Relaxed surfaces of Sc2Zr3S9 (C2/m)

Miller indices refer to the conventional cell with roughly a = 6.4 Å, b = 33.2 Å, c = 6.3 Å, beta = 109.7°. A slab's termination, or an adsorbate's site, needn't be the most stable one. Unless it was free, the lattice is the bulk crystal's, which may come from another functional.

A (001) slab (72 S, 16 Sc and 24 Zr atoms), relaxed in r2SCAN:
112
Lattice="12.7943 0 0 3.1986 16.6118 0 0 0 27.165" pbc="T T F"
Sc 8.55 0.003 7.976
S 6.47 0 9.028
S 12.808 7.382 9.041
S 12.752 -0.001 9.092
S 3.267 1.836 9.108
S 9.593 1.812 9.065
S 6.421 3.683 9.141
S 12.741 3.722 9.095
S 3.239 5.52 9.068
S 9.633 5.509 9.115
S 6.44 7.384 9.097
S 3.242 9.212 9.061
S 9.605 9.245 9.078
S 6.44 11.079 9.083
S 12.829 11.114 9.103
S 3.149 12.887 9.095
S 9.613 12.93 9.14
S 6.468 14.773 9.108
S 12.791 14.804 9.063
Sc 1.08 1.828 10.411
Zr 13.885 9.169 10.448
Sc 4.281 14.78 10.413
Sc 4.165 0 10.539
Zr 4.242 3.673 10.505
Zr 1.132 5.486 10.492
Zr 4.305 7.399 10.521
Zr 10.677 7.438 10.486
Zr 4.322 11.11 10.493
Zr 10.663 11.115 10.547
Zr 7.431 12.937 10.513
Sc 10.784 0 10.592
Sc 7.463 1.906 10.639
Zr 10.736 3.817 10.624
Zr 7.454 5.512 10.551
Zr 7.496 9.22 10.565
Zr 13.942 12.795 10.62
Sc 10.659 14.709 10.634
S 2.152 3.713 11.924
S 2.148 7.39 11.924
S 11.776 9.21 11.929
S 5.345 12.901 11.925
S 2.06 0.001 11.987
S 8.455 -0.001 12.041
S 5.344 1.783 12.029
S 11.772 1.825 12.016
S 8.588 3.708 11.972
S 5.346 5.541 11.962
S 11.773 5.58 11.977
S 8.577 7.394 11.959
S 5.343 9.23 11.954
S 2.17 11.028 11.972
S 8.554 11.077 11.972
S 11.786 12.904 11.968
S 8.543 14.83 12.03
S 14.97 14.786 12.015
Sc 0.058 0.001 13.581
Sc 6.392 -0.001 13.584
S 10.788 0.001 15.124
S 1.105 1.782 15.135
S 4.304 14.828 15.136
S 10.67 14.786 15.149
S 4.389 -0.001 15.178
S 7.472 1.825 15.15
S 4.303 3.71 15.24
S 10.657 3.707 15.197
S 1.094 5.535 15.193
S 7.478 5.583 15.193
S 4.305 7.382 15.211
S 10.666 7.402 15.237
S 7.5 9.221 15.241
S 13.865 9.217 15.206
S 10.669 11.032 15.188
S 4.302 11.071 15.203
S 7.496 12.899 15.241
S 13.855 12.904 15.193
Sc 11.783 1.902 16.531
Zr 8.5 3.817 16.545
Zr 11.707 12.795 16.541
Sc 14.979 14.706 16.526
Sc 2.284 0 16.626
Sc 8.46 0 16.573
Zr 11.779 5.496 16.618
Zr 2.152 7.392 16.6
Zr 5.343 9.213 16.644
Zr 2.194 11.1 16.614
Zr 2.217 3.675 16.652
Zr 5.326 5.502 16.672
Zr 8.558 7.443 16.717
Zr 11.765 9.174 16.679
Zr 8.516 11.125 16.673
Zr 5.406 12.939 16.66
Sc 5.367 1.831 16.753
Sc 8.568 14.784 16.754
S 12.83 3.682 18.025
S 12.809 11.103 18.05
S 3.227 12.929 18.024
S 6.492 0.001 18.073
S 12.773 0 18.137
S 3.18 1.839 18.057
S 9.652 1.808 18.102
S 6.499 3.725 18.07
S 3.208 5.533 18.082
S 9.613 5.498 18.062
S 6.406 7.4 18.104
S 12.837 7.367 18.087
S 3.208 9.227 18.068
S 9.634 9.229 18.124
S 6.409 11.091 18.097
S 9.702 12.89 18.07
S 6.381 14.776 18.057
S 12.849 14.8 18.1
Sc 13.892 16.609 19.189

A (191) slab (72 S, 16 Sc and 24 Zr atoms), relaxed in r2SCAN:
112
Lattice="10.462 0 0 -2.498 23.5811 0 0 0 22.9937" pbc="T T F"
S 0.371 2.871 6.713
S 2.9 21.107 6.882
S 7.952 15.731 7.155
S 5.156 7.869 7.25
S 0.031 13.028 7.275
S 5.34 18.334 7.263
S 2.642 10.297 7.378
S 0.101 23.537 7.402
S 5.02 2.374 7.525
S 0.035 7.671 7.549
S 7.92 5.228 7.617
S 7.706 10.227 7.631
S 4.944 12.872 7.63
S -0.087 18.053 7.617
S 7.786 20.709 7.564
S 5.222 23.419 7.604
Zr 2.484 2.339 7.727
Sc 0 5.104 7.66
S 2.611 5.216 7.685
Sc 7.664 7.707 7.687
S 2.437 15.373 7.652
Zr 5.184 20.724 7.705
Zr 2.536 23.384 7.743
Sc 2.669 7.787 7.777
Sc 5.147 10.322 7.764
Zr -0.183 15.414 7.836
Zr 7.722 18.094 7.788
Zr 2.373 12.774 7.91
Zr 5.314 23.482 10.023
Sc 5.163 2.497 10.128
Sc 7.802 5.106 10.078
Zr 7.834 10.397 10.119
Zr 5.245 12.962 10.134
Zr 0.059 18.262 10.089
Zr 7.958 20.924 10.113
S 2.546 2.549 10.218
S 7.729 2.497 10.228
S -0.058 5.146 10.164
Sc 2.587 5.129 10.181
S 2.536 7.69 10.249
S 7.82 7.716 10.158
Sc -0.046 7.755 10.17
S 5.264 10.418 10.238
S 5.17 15.53 10.239
Zr 2.642 15.624 10.152
S 2.598 18.148 10.231
S 7.908 18.278 10.216
S 0.018 20.793 10.225
S 5.311 20.903 10.152
S 7.832 23.432 10.246
S 2.741 23.478 10.175
S 5.217 5.056 10.275
S -0.113 10.29 10.313
S 7.773 12.919 10.254
S 2.595 12.992 10.315
S 0.011 15.642 10.267
S 5.088 2.51 12.719
S -0.025 7.715 12.748
S 7.796 15.505 12.727
S 0.035 18.228 12.739
S 5.212 18.155 12.679
S 7.92 20.857 12.681
S 5.271 23.457 12.744
S -0.098 2.42 12.83
Sc 7.719 2.437 12.813
S 7.76 5.017 12.776
S 2.576 5.069 12.766
S 5.066 7.669 12.819
S 2.497 10.244 12.842
S 7.79 10.354 12.768
S -0.1 12.869 12.778
S 5.21 12.999 12.762
Zr 5.165 15.524 12.842
S 2.637 15.618 12.754
S 2.543 20.729 12.756
S -0.012 23.431 12.836
Sc 7.853 23.392 12.823
Sc 2.503 2.46 12.915
Sc 5.142 5.069 12.866
Zr -0.15 10.223 12.881
Zr 7.749 12.885 12.904
Zr 2.563 18.186 12.86
Zr -0.027 20.75 12.875
Zr 2.493 7.665 12.971
Zr 5.434 18.373 15.084
Zr 0.085 13.053 15.206
Zr 7.99 15.733 15.158
Sc 2.66 20.825 15.23
Sc 5.139 23.36 15.217
S 7.694 2.35 15.309
Sc -0.156 2.462 15.334
Zr 7.821 5.227 15.267
Zr 5.272 7.763 15.251
Zr 2.623 10.423 15.289
S 5.37 15.774 15.342
Sc 0.144 23.44 15.306
S 2.385 2.338 15.377
S 2.585 7.728 15.39
S 0.021 10.438 15.43
S 7.895 13.094 15.377
S 2.863 18.275 15.364
S 0.101 20.921 15.363
S 7.772 23.476 15.445
S 5.285 5.192 15.469
S 7.707 7.61 15.592
S 5.166 20.85 15.615
S 2.468 12.814 15.73
S 7.777 18.12 15.719
S 2.651 23.279 15.744
S -0.144 15.416 15.838
S 4.907 10.041 16.111
S 9.934 4.695 16.281

A (10-1) slab (72 S, 16 Sc and 24 Zr atoms), relaxed in r2SCAN:
112
Lattice="7.4387 0 0 0 33.2236 0 0 0 23.0117" pbc="T T F"
S 3.381 3.74 6.925
S 3.381 29.483 6.925
S 3.479 7.458 7.133
S 3.479 25.765 7.133
S 3.491 11.168 7.237
S 3.491 22.056 7.237
S 0.17 0 7.438
S 3.594 14.874 7.367
S 3.594 18.35 7.367
S 3.612 0 7.609
Sc 1.894 1.884 7.582
S 0.065 3.781 7.619
S 0.109 7.456 7.607
S 0.117 11.142 7.623
S 0.018 14.852 7.639
S 0.018 18.371 7.639
S 0.117 22.082 7.623
S 0.109 25.768 7.607
S 0.065 29.442 7.619
Sc 1.894 31.339 7.582
Zr 2.011 5.545 7.692
Zr 2.011 27.678 7.692
Zr 1.99 9.255 7.799
Zr 1.953 12.915 7.823
Sc 5.433 16.612 7.833
Zr 1.953 20.309 7.823
Zr 1.99 23.968 7.799
Sc 1.874 16.612 7.886
Sc 0 0 9.896
Sc 3.716 0 10.028
S 1.82 1.822 10.113
Zr 7.424 3.721 10.066
Zr 7.358 7.408 10.092
Zr 7.358 25.816 10.092
Zr 7.424 29.502 10.066
S 1.82 31.402 10.113
S 5.63 1.804 10.176
S 1.796 5.537 10.163
S 1.763 9.237 10.228
Zr 7.286 11.117 10.159
S 1.776 12.894 10.22
S 5.6 16.612 10.247
S 1.776 20.329 10.22
Zr 7.286 22.106 10.159
S 1.763 23.987 10.228
S 1.796 27.687 10.163
S 5.63 31.419 10.176
S 5.642 5.528 10.257
S 5.603 9.227 10.275
S 5.614 12.942 10.326
Sc 7.384 14.75 10.275
Sc 7.384 18.473 10.275
S 5.614 20.282 10.326
S 5.603 23.997 10.275
S 5.642 27.696 10.257
S 1.755 16.612 10.353
S 3.842 0 12.659
Sc 5.652 1.862 12.737
S 7.422 3.67 12.686
S 7.433 7.385 12.737
S 7.433 25.838 12.737
S 7.422 29.554 12.686
Sc 5.652 31.362 12.737
S 7.436 0 12.765
S 3.822 3.717 12.791
S 3.834 7.375 12.783
S 3.801 11.075 12.848
S 7.394 11.084 12.754
S 7.406 14.807 12.836
S 7.406 18.416 12.836
S 3.801 22.149 12.848
S 7.394 22.14 12.754
S 3.834 25.849 12.783
S 3.822 29.506 12.791
Zr 5.75 5.494 12.852
Zr 5.678 9.204 12.919
Zr 5.612 12.891 12.946
S 3.777 14.79 12.899
S 3.777 18.433 12.899
Zr 5.612 20.333 12.946
Zr 5.678 24.019 12.919
Zr 5.75 27.729 12.852
Sc 1.882 16.612 12.984
Sc 5.597 16.612 13.116
Sc 3.724 0 15.126
Sc 0.164 0 15.179
Zr 3.645 3.697 15.188
Zr 3.607 7.357 15.212
Zr 3.607 25.867 15.212
Zr 3.645 29.527 15.188
Zr 3.586 11.066 15.319
Zr 3.586 22.157 15.319
S 5.579 1.76 15.373
S 5.48 5.47 15.388
S 5.488 9.156 15.405
S 5.533 12.831 15.392
Sc 3.703 14.728 15.43
S 1.986 16.612 15.402
Sc 3.703 18.496 15.43
S 5.533 20.393 15.392
S 5.488 24.068 15.405
S 5.48 27.753 15.388
S 5.579 31.464 15.373
S 2.004 1.738 15.645
S 5.428 16.612 15.574
S 2.004 31.485 15.645
S 2.107 5.444 15.775
S 2.107 27.78 15.775
S 2.119 9.154 15.878
S 2.119 24.07 15.878
S 2.216 12.872 16.087
S 2.216 20.352 16.087

A (131) slab (54 S, 12 Sc and 18 Zr atoms), relaxed in r2SCAN:
84
Lattice="10.462 0 0 2.6547 17.5236 0 0 0 28.9607" pbc="T T F"
S 4.251 1.831 8.134
S 4.729 5.576 8.751
S 10.098 17.463 8.83
Zr 7.729 17.475 9.358
S 7.767 14.982 9.647
S 7.717 3.398 9.812
Zr 5.256 3.483 9.794
S 4.985 9.181 9.778
S 2.389 15.045 9.889
Sc 10.331 15.163 10.041
S 10.279 12.771 10.649
Zr 5.404 7.031 10.666
S 7.878 6.944 10.91
S 10.356 1.082 11.012
S 5.189 12.779 10.979
Zr 7.847 1.102 11.103
Sc 2.371 12.797 11.101
Sc 7.791 12.91 11.101
S 5.265 1.222 11.359
S 5.24 4.662 12.016
Sc 5.032 10.377 11.964
Zr 7.777 4.62 12.137
S 7.726 10.523 12.142
S 2.518 10.604 12.15
Zr 2.609 16.271 12.082
S 10.355 4.573 12.155
S 5.122 16.273 12.237
S 10.493 16.354 12.208
S 5.255 8.024 13.038
Zr 7.746 8.14 13.167
Zr 10.422 2.289 13.331
S 7.839 2.35 13.294
S 10.312 8.131 13.345
Sc 5.141 13.897 13.315
S 2.551 13.953 13.294
S 2.486 2.207 13.401
S 7.747 13.916 13.384
S 7.813 5.858 14.331
Zr 10.413 5.874 14.398
S 5.132 11.589 14.356
S 13.03 17.471 14.401
Sc 2.524 11.603 14.48
Sc 7.755 11.603 14.48
S 2.48 5.735 14.56
S 10.378 11.617 14.605
Zr 5.097 17.332 14.563
S 7.697 17.348 14.63
Zr 2.434 3.394 15.63
S 10.369 3.476 15.559
S 7.763 9.291 15.577
Sc 10.369 9.309 15.645
S 5.198 15.075 15.615
S 5.017 3.333 15.667
S 2.497 9.253 15.667
Zr 7.764 15.067 15.794
S 10.255 15.182 15.923
S 10.388 6.933 16.724
S 2.501 1.109 16.805
Zr 5.078 1.063 16.824
S 5.017 6.852 16.753
S 2.53 12.603 16.811
S 7.784 12.684 16.818
S 7.615 1.021 16.945
Zr 2.439 6.935 16.879
Sc 10.479 12.829 16.997
S 7.59 4.46 17.602
S 2.499 4.601 17.948
Zr 5.009 4.581 17.858
Sc 7.719 10.296 17.859
Sc 2.677 10.41 17.86
S 10.321 10.427 17.981
S 7.632 16.262 18.051
S 5.232 10.435 18.312
Zr 10.106 16.175 18.295
Sc 5.179 8.044 18.92
S 5.139 2.285 19.148
S 2.66 8.161 19.072
Zr 7.599 2.2 19.166
S 10.525 14.026 19.183
S 7.743 8.224 19.314
Zr 7.781 5.731 19.602
S 5.412 5.743 20.131
S 8.126 0.107 20.21
S 8.604 3.852 20.827

A (021) slab (36 S, 8 Sc and 12 Zr atoms), relaxed in r2SCAN with the first 24 atoms held:
56
Lattice="6.3972 0 0 -1.0836 17.6904 0 0 0 27.2403" pbc="T T F"
Zr 5.366 4.45 11.424
S 1.073 8.429 11.379
S 3.225 0.512 11.508
S 4.293 10.239 11.979
S 0.035 2.261 12.147
Zr 2.167 6.261 12.087
S 1.169 11.928 12.578
Zr 5.366 7.903 12.689
S 3.234 3.988 12.78
S 4.293 13.604 13.212
Sc 2.167 9.672 13.336
S 0.026 5.736 13.421
S 1.073 15.374 13.922
S 3.262 7.458 14.029
Sc 5.366 11.416 13.975
S 4.308 17.096 14.529
Sc 2.167 13.161 14.614
S 0.041 9.228 14.738
S 2.184 1.154 15.17
Zr 5.366 14.929 15.261
S 3.165 10.905 15.372
S 5.383 2.881 15.803
Zr 2.167 16.571 15.863
S 0.041 12.594 15.971
S 0.028 15.585 7.639
S 3.265 17.405 8.209
Sc 0.837 13.419 8.666
S 1.119 1.506 8.805
S 2.098 11.451 8.938
Sc 4.408 15.32 9.159
S 4.302 3.258 9.447
Zr 1.11 16.977 9.461
S 5.137 13.015 9.664
S 1.103 4.975 10.101
Zr 5.358 1.008 10.151
S 2.178 14.729 10.321
S 4.311 6.724 10.734
Zr 2.171 2.751 10.802
Sc 3.107 12.33 10.912
S -0.961 16.588 10.972
S 2.078 4.53 16.216
Zr 0.055 0.659 16.512
S 3.259 14.441 16.61
Sc 1.08 10.337 16.723
S 5.405 6.383 16.99
Zr 3.246 2.308 17.131
S 0.032 16.142 17.246
S 2.412 8.195 17.534
Zr -0.03 4.144 17.801
S 4.324 0.191 17.889
Zr 3.119 5.852 17.898
S 1.108 1.946 18.503
Sc 0.319 7.709 18.632
S -0.35 9.964 18.624
S 4.223 3.813 19.051
S 1.25 5.55 19.587

A (151) slab (72 S, 16 Sc and 24 Zr atoms), relaxed in r2SCAN:
112
Lattice="10.462 0 0 -2.5502 19.037 0 0 0 28.9377" pbc="T T F"
S 7.324 16.905 7.619
S 4.859 6.445 7.803
S -0.16 14.876 8.291
S 5.372 1.886 8.456
S 7.927 4.238 8.647
S 7.853 12.318 8.574
Zr 7.912 14.829 8.604
Zr 5.5 4.329 8.658
S 2.439 12.346 8.987
Sc -0.068 12.429 9.134
S 10.15 1.587 9.213
S -0.147 9.962 9.317
Zr 7.602 1.647 9.493
S 5.195 9.936 9.593
Sc 7.82 10.062 9.747
Sc 2.386 9.945 9.751
Zr 7.547 18.15 9.824
S -0.177 18.142 9.959
S 5.119 18.329 9.981
Sc 5.047 7.428 10.128
S 7.732 7.53 10.347
S 2.53 7.566 10.375
Zr 0.045 15.727 10.733
S 2.559 15.657 10.727
S 7.867 15.679 10.834
S 5.309 4.949 10.976
S -0.092 4.861 11.09
Zr 7.892 5.023 11.055
Zr 2.587 13.193 11.379
S 5.11 13.146 11.493
S 0.024 13.252 11.458
Zr -0.095 2.386 11.748
S 2.475 2.377 11.757
S 7.773 2.522 11.788
S 2.561 10.644 12.127
Sc 5.148 10.65 12.104
S 7.747 10.634 12.159
S 7.842 18.938 12.343
Zr -0.073 18.899 12.357
S 2.518 18.877 12.52
S 5.124 8.165 12.72
Sc 2.558 8.1 12.78
Sc 7.728 8.15 12.84
S -0.056 8.112 12.922
S 0 16.463 13.146
Zr 2.587 16.427 13.227
S 5.135 16.347 13.286
S 7.79 5.705 13.531
Sc -0.077 5.619 13.57
S 2.498 5.625 13.636
S 2.582 13.925 13.856
Zr 5.131 13.817 13.96
S 7.718 13.827 14.068
Zr 2.509 3.037 14.196
S -0.023 3.109 14.166
S 5.035 3.087 14.358
S 5.218 11.371 14.58
Zr 7.744 11.421 14.742
S -0.186 11.349 14.772
S 2.536 0.631 14.87
Zr 5.122 0.641 14.978
S 7.671 0.534 15.081
S 7.755 8.833 15.302
Sc -0.132 8.84 15.368
S 2.463 8.754 15.407
S 2.568 17.148 15.652
Zr 5.116 17.069 15.711
S 7.703 17.033 15.792
S -0.153 6.346 16.016
Sc 2.525 6.308 16.097
S 5.129 6.293 16.218
Sc 7.695 6.359 16.158
S 5.185 14.618 16.418
S -0.139 14.558 16.595
Zr 7.776 14.596 16.58
S 2.506 3.825 16.779
Sc 5.105 3.809 16.834
S 7.692 3.815 16.811
S 2.48 11.936 17.149
Zr -0.114 12.072 17.19
S 7.778 12.082 17.181
S 5.143 1.312 17.444
S 10.229 1.207 17.479
Zr 7.666 1.265 17.559
S -0.117 9.597 17.848
Zr 2.361 9.436 17.883
S 4.944 9.51 17.962
S -0.165 17.817 18.104
S 5.144 17.839 18.211
Zr 7.658 17.768 18.204
S 2.521 6.928 18.591
S 7.723 6.892 18.563
Sc 5.206 7.03 18.81
S 2.584 15.167 18.957
S 7.88 15.353 18.979
Zr 0.155 15.345 19.114
Sc 2.433 4.397 19.19
Sc 7.867 4.514 19.187
S 5.058 4.522 19.344
Zr 2.651 12.812 19.445
S -0.062 4.496 19.621
S 0.103 12.872 19.724
Sc -0.141 2.029 19.803
S 7.814 2.113 19.951
Zr 4.753 10.129 20.28
S 2.326 10.22 20.29
Zr -0.209 18.667 20.333
S 2.4 2.141 20.363
S 4.881 12.573 20.481
S 7.863 18.62 20.647
S 5.394 8.013 21.134
S 0.379 16.59 21.319

A (010) slab (18 S, 4 Sc and 6 Zr atoms), relaxed in r2SCAN with the first 9 atoms held:
28
Lattice="6.3972 0 0 2.115 6.0825 0 0 0 29.7717" pbc="T T F"
Zr 3.199 0 13.099
S 5.303 1.411 13.056
S 3.209 4.671 13.056
Zr 0 0 14.848
S 2.141 1.432 14.882
S 6.371 4.65 14.882
S 5.331 1.432 16.744
S 3.181 4.651 16.744
Zr 3.199 0 16.777
S 1.975 1.432 7.548
S 6.537 4.65 7.548
Sc 0 0 7.797
Sc 3.199 0 9.269
Sc 1.057 3.041 9.303
S 5.351 1.511 9.39
S 3.161 4.572 9.39
S 2.132 1.449 11.143
S 6.38 4.634 11.143
Sc 0 0 11.274
Zr 0 0 18.487
S 2.145 1.402 18.614
S 6.367 4.681 18.614
S 5.319 1.479 20.388
S 3.193 4.603 20.388
Zr 3.199 0 20.656
Zr 0 0 21.963
S 1.995 1.247 22.452
S 6.517 4.835 22.452

A (110) slab (36 S, 8 Sc and 12 Zr atoms), relaxed in r2SCAN with the first 24 atoms held:
56
Lattice="6.4397 0 0 -1.0505 16.8843 0 0 0 28.4973" pbc="T T F"
S 4.29 9.153 11.755
Sc 2.238 16.678 11.956
S 1.232 7.335 12.162
S 4.262 5.528 12.434
Zr 2.238 13.105 12.605
S 1.202 3.658 12.803
S 4.365 1.878 13.031
Zr 2.238 9.461 13.268
S 1.202 0.132 13.445
S 3.211 15.136 13.758
Zr 2.238 5.843 13.926
S 0.182 13.349 14.139
S 3.24 11.503 14.398
Sc 2.238 2.162 14.596
S 0.185 9.706 14.793
S 3.243 7.86 15.053
Zr 1.187 15.366 15.265
S 0.214 6.073 15.433
S 3.273 4.193 15.746
Zr 1.187 11.748 15.923
S 0.11 2.447 16.16
S 3.273 0.667 16.388
Zr 1.187 8.104 16.586
S -0.837 15.681 16.757
S 3 15.854 7.485
S 2.793 12.197 8.097
S 2.815 8.606 8.734
Sc 4.281 0.888 8.905
Zr 3.17 14.247 9.306
S 2.508 5.049 9.443
S 5.417 2.909 9.743
Zr 3.114 10.653 9.994
S 2.209 1.311 10.185
Zr 3.135 7.023 10.602
S 4.358 16.358 10.584
S 1.216 14.555 10.776
S 4.266 12.751 11.137
Sc 3.341 3.521 11.163
S 1.158 10.946 11.488
Sc 0.005 1.654 11.594
S 2.226 13.87 17.09
Sc 1.136 4.448 17.336
Sc 4.326 2.868 17.443
S 5.536 12.063 17.402
S 5.376 8.522 17.752
S 2.123 10.248 17.837
Sc 1.335 0.81 17.91
S 1.913 6.692 18.578
Zr 0.263 14.183 18.564
S 2.363 2.897 18.917
S 5.485 4.646 18.862
Zr 0.084 10.58 19.191
Zr -0.336 7.005 19.437
S 0.589 16.2 19.816
S 0.541 12.554 20.457
S -0.116 8.801 21.012

A (17-1) slab (54 S, 12 Sc and 18 Zr atoms), relaxed in r2SCAN with the first 38 atoms held:
84
Lattice="7.4387 0 0 -1.9882 24.7212 0 0 0 27.8188" pbc="T T F"
Zr 1.841 15.614 11.619
S 0.135 1.61 11.814
S 3.695 1.669 11.76
Sc 0 12.411 11.982
S -0.13 23.208 12.133
S 3.739 23.137 12.198
Sc 1.878 9.226 12.363
Sc 5.597 9.226 12.363
S 5.467 20.035 12.529
S 1.898 19.964 12.593
Sc 3.756 6.04 12.745
S 3.621 16.841 12.912
S 0.061 16.782 12.966
Zr 1.915 2.838 13.107
S 1.784 13.709 13.289
S 5.655 13.586 13.4
Zr -1.915 24.447 13.57
S 3.779 10.407 13.711
S -0.023 10.453 13.669
Zr 3.683 21.214 13.899
S 1.965 7.318 14.094
S 5.547 7.259 14.148
Zr 1.841 18.085 14.342
S 3.733 4.171 14.53
S 0.096 4.124 14.572
Zr 0 14.852 14.671
S 1.857 0.991 14.841
S 5.728 0.869 14.952
Zr 5.597 11.74 15.134
S 1.903 22.457 15.329
S 5.463 22.517 15.275
Sc 3.756 8.537 15.497
S 3.626 19.334 15.648
S 0.057 19.263 15.713
Sc 1.915 5.352 15.878
Sc 5.634 5.352 15.878
S 1.785 16.161 16.044
S 5.654 16.09 16.108
S 3.691 12.449 7.478
S -0.092 11.937 7.773
S 6.292 8.164 7.866
S 3.885 5.4 8.28
S 2.54 1.942 8.613
Sc 1.906 12.962 8.967
Sc 5.392 13.029 9.01
S -1.495 23.616 9.029
Sc -0.168 9.966 9.233
S 4.358 20.294 9.387
Zr 5.384 6.798 9.582
Zr 3.563 3.714 10.01
S 1.891 17.545 9.961
S 0.007 14.311 10.269
S 3.589 14.345 10.318
Zr 1.807 0.445 10.378
S 1.762 11.028 10.642
S 5.566 11.125 10.689
Zr 5.424 21.99 10.786
S 3.728 7.99 11.039
S -0.053 8.032 11.081
Zr 3.532 18.769 11.144
S 5.502 4.819 11.25
S 1.872 4.768 11.455
Sc 0.09 2.354 16.215
S -0.001 12.944 16.486
S 3.865 12.852 16.51
Zr 3.61 23.547 16.464
S 5.651 9.778 16.811
S 0.113 6.627 17.113
S 2.03 9.73 17.072
Zr 1.934 20.399 17.102
S 3.782 6.556 17.228
Zr 0.091 17.231 17.429
S 1.849 3.447 17.607
S 5.799 3.505 17.631
Zr 5.756 14.105 17.852
Zr 4.021 10.864 18.254
S 3.193 22.209 18.42
Zr 2.206 7.808 18.711
Sc 0.19 4.811 18.754
S 1.354 18.901 18.858
S -0.374 15.672 19.226
S 5.057 12.603 19.654
S 3.69 9.138 20.022
S 1.207 6.317 20.351

A (11-1) slab (36 S, 8 Sc and 12 Zr atoms), relaxed in r2SCAN with the first 20 atoms held:
56
Lattice="7.4387 0 0 1.8413 16.8165 0 0 0 25.1711" pbc="T T F"
S 1.892 0.148 10.825
S 5.693 0.138 10.887
Zr 7.512 2.069 11.159
S 1.853 3.836 11.397
S 5.732 3.824 11.476
Zr 7.512 5.701 11.731
S 1.858 7.494 11.965
S 5.728 7.479 12.059
Zr 7.512 9.36 12.307
S 1.857 11.142 12.504
S 5.728 11.117 12.667
Sc 7.512 12.947 12.872
S 5.721 14.789 13.121
S 1.864 14.776 13.2
Sc 7.512 16.618 13.45
S 7.455 1.632 13.654
S 3.887 1.606 13.818
Zr 5.671 3.389 14.015
S 7.455 5.27 14.262
S 3.886 5.255 14.357
S 2.119 12.028 7.469
Sc 3.516 13.946 7.842
S 3.422 2.535 7.971
S 5.438 15.539 8.009
S 1.912 15.727 8.016
Sc 1.92 0.648 8.371
S 3.349 6.159 8.386
S 7.514 2.45 8.696
Zr 1.975 4.188 8.924
S 7.494 6.037 9.271
Zr 1.978 7.816 9.53
S 3.643 9.592 9.604
S 7.58 9.635 9.718
Zr 2.017 11.363 9.796
S 3.704 13.417 10.273
S 7.507 13.404 10.376
Sc 5.629 15.147 10.432
Sc 1.862 15.201 10.469
Zr 5.802 7.096 14.511
S 7.43 8.968 14.878
S 3.892 8.841 14.96
Zr 5.603 10.812 15.281
Sc 5.589 14.439 15.53
S 3.832 12.664 15.581
S 7.455 12.674 15.55
Sc 2.043 14.434 15.573
S 7.453 16.15 16.059
Zr 3.713 1.23 16.189
S 3.887 16.08 16.352
S 5.553 2.983 16.59
Zr 3.73 4.81 16.746
S 2.195 2.911 17.055
S 5.779 6.505 17.075
Zr 4.147 8.26 17.296
S 5.399 10.266 17.748
S 2.439 6.613 17.878

A (170) slab (54 S, 12 Sc and 18 Zr atoms), relaxed in r2SCAN with the first 34 atoms held:
84
Lattice="6.4397 0 0 -0.9138 26.8923 0 0 0 26.7999" pbc="T T F"
S 3.41 26.042 11.232
Sc 3.425 20.235 11.313
S 3.47 14.439 11.422
S 3.211 2.704 11.601
Sc 2.374 23.758 11.718
S 2.452 17.921 11.835
S 2.193 6.186 12.014
Sc 2.238 0.39 12.123
S 1.339 21.475 12.203
S 1.139 9.718 12.421
Zr 1.187 3.929 12.508
S 0.247 25.009 12.7
S 0.088 13.23 12.841
Zr 0.137 7.385 12.999
S 0.152 1.549 13.117
S 5.481 16.75 13.237
Zr 5.526 10.952 13.349
S 5.603 5.101 13.484
Sc 4.544 26.134 13.584
S 4.398 20.276 13.685
Zr 4.475 14.424 13.819
S 4.52 8.627 13.931
S 3.41 23.827 14.051
Zr 3.425 17.991 14.169
S 3.474 12.146 14.328
S 3.315 0.367 14.468
S 2.423 15.658 14.748
Zr 2.374 21.447 14.66
S 2.223 3.901 14.965
Sc 1.324 24.987 15.045
S 1.369 19.191 15.155
S 1.11 7.455 15.333
Sc 1.187 1.618 15.45
S 0.351 22.672 15.567
S 3.809 24.821 7.356
S 5.448 21.332 7.561
S 4.124 1.478 8.133
S 2.564 4.84 8.171
Sc 4.341 19.183 8.219
S 3.672 16.925 8.42
Sc 3.499 22.677 8.47
S 1.88 8.414 8.881
S 2.311 20.393 8.906
Zr 2.541 26.178 8.877
S 0.466 11.83 9
Zr 2.321 2.668 9.321
S 1.326 23.759 9.424
S 1.27 0.364 9.69
Zr 1.252 6.222 9.709
Sc 0.16 21.48 9.797
S 0.052 15.388 9.966
Zr 0.193 9.688 10.143
S 0.151 3.848 10.286
S 5.535 19.155 10.364
Zr 5.606 13.245 10.545
S 5.542 7.373 10.607
Zr 4.502 16.651 10.716
S 4.481 22.595 10.774
S 4.473 10.85 11.124
S 0.066 10.912 15.783
Sc 0.193 5.222 15.986
S -0.795 26.216 15.964
S 5.482 14.428 16.132
Zr 5.38 8.668 16.193
S 5.646 2.852 16.628
Zr 4.341 12.135 16.637
S 4.413 17.98 16.643
S 3.384 21.525 16.917
S 4.645 6.293 17.009
Zr 3.303 15.667 17.029
Sc 3.413 4.095 17.077
S 3.774 9.891 17.538
Zr 2.268 19.12 17.457
S 2.293 25.003 17.499
S 2.495 1.623 17.624
Zr 1.227 22.662 17.847
S 2.893 13.468 18.081
S 1.507 4.977 18.329
S 1.584 16.929 18.257
Zr 0.159 26.056 18.3
Sc 0.61 2.704 18.674
S 0.923 20.522 18.989
S -0.57 23.926 19.057
S 0.062 0.701 19.903
